Relaxed structures: In0.4375Ga0.5625Sb/In0.25Al0.75As0.4375Sb0.5625 on In0.25Al0.75Sb(001)

Each layer is strained to the substrate's lattice, and an alloy is one quasirandom cell.

A superlattice of the two layers (Al18As11Ga14In16Sb37), relaxed in r2SCAN:
96
Lattice="8.8459 0 0 0 8.8459 0 0 0 36.4034" pbc="T T T"
Ga 4.464 0.055 0.838
Ga 4.44 4.381 0.776
In 8.836 4.491 0.827
In 8.805 8.789 0.874
Sb 6.524 4.422 2.427
Sb 2.327 4.496 2.364
Sb 2.31 8.767 2.398
Sb 6.536 0.006 2.509
Ga 2.287 6.616 3.947
In 2.245 2.223 4.001
Ga 6.58 2.242 3.977
Ga 6.567 6.61 3.961
Sb 0.003 6.553 5.377
Sb 8.73 2.304 5.522
Sb 4.427 6.627 5.541
Sb 4.524 2.214 5.639
Ga 8.805 4.473 7.049
Ga 4.452 4.454 7.079
Ga 4.463 8.812 7.075
In 8.808 8.806 7.071
Sb 2.213 4.429 8.509
Sb 2.317 0 8.6
Sb 6.618 4.526 8.626
Sb 6.529 8.742 8.717
In 2.283 2.243 10.264
In 6.578 2.235 10.274
In 2.268 6.608 10.27
Ga 6.566 6.608 10.276
Sb 8.741 6.625 11.762
Sb 0.011 2.213 11.868
Sb 4.519 6.607 11.978
Sb 4.428 2.231 12.082
In 8.806 4.454 13.516
Ga 4.453 8.811 13.52
In 8.821 8.806 13.498
Ga 4.465 4.451 13.565
Sb 6.551 0.003 15.145
Sb 2.292 4.52 15.074
Sb 2.298 8.738 15.071
Sb 6.556 4.41 15.199
Ga 6.606 6.653 16.649
In 2.244 2.21 16.667
Ga 6.591 2.181 16.692
Ga 2.242 6.624 16.667
Sb 8.834 6.633 18.133
Sb 8.751 2.195 18.237
Sb 4.437 6.637 18.189
Sb 4.509 2.191 18.329
Al 8.728 4.443 19.688
Al 4.535 4.462 19.73
Al 8.831 8.807 19.712
Al 4.44 8.787 19.773
As 6.658 8.742 21.017
As 2.19 8.759 21.01
Sb 2.203 4.486 21.104
As 6.639 4.509 21.08
Al 6.66 6.656 22.395
In 6.604 2.172 22.492
Al 2.177 6.778 22.515
In 2.263 2.065 22.6
Sb 4.467 6.764 23.899
Sb 8.789 6.685 24.039
As 4.47 2.07 24.064
Sb 8.817 2.184 24.225
In 4.448 4.368 25.4
Al 4.553 0.06 25.52
Al 8.816 4.48 25.588
Al 8.69 8.81 25.696
Sb 2.256 8.773 26.96
As 6.56 0.009 27.053
Sb 6.651 4.418 27.138
Sb 2.189 4.509 27.051
Al 6.532 2.073 28.52
Al 6.515 6.774 28.478
In 2.302 2.189 28.616
Al 2.348 6.67 28.584
As 4.471 6.675 29.92
Sb 8.819 6.688 29.934
As 4.558 2.174 30.038
Sb 8.724 2.162 30.07
Al 4.561 4.459 31.208
Al 4.462 8.809 31.317
Al 8.695 4.459 31.424
Al 8.835 8.81 31.555
Sb 2.282 4.491 32.648
As 6.549 4.514 32.714
As 2.302 8.777 32.677
As 6.563 8.756 32.715
Al 6.559 6.646 34.049
Al 2.294 6.745 34.111
In 2.386 2.125 34.217
In 6.481 2.2 34.167
Sb 8.828 6.661 35.463
Sb 8.844 2.198 35.662
Sb 4.455 6.661 35.708
As 4.446 2.196 35.889
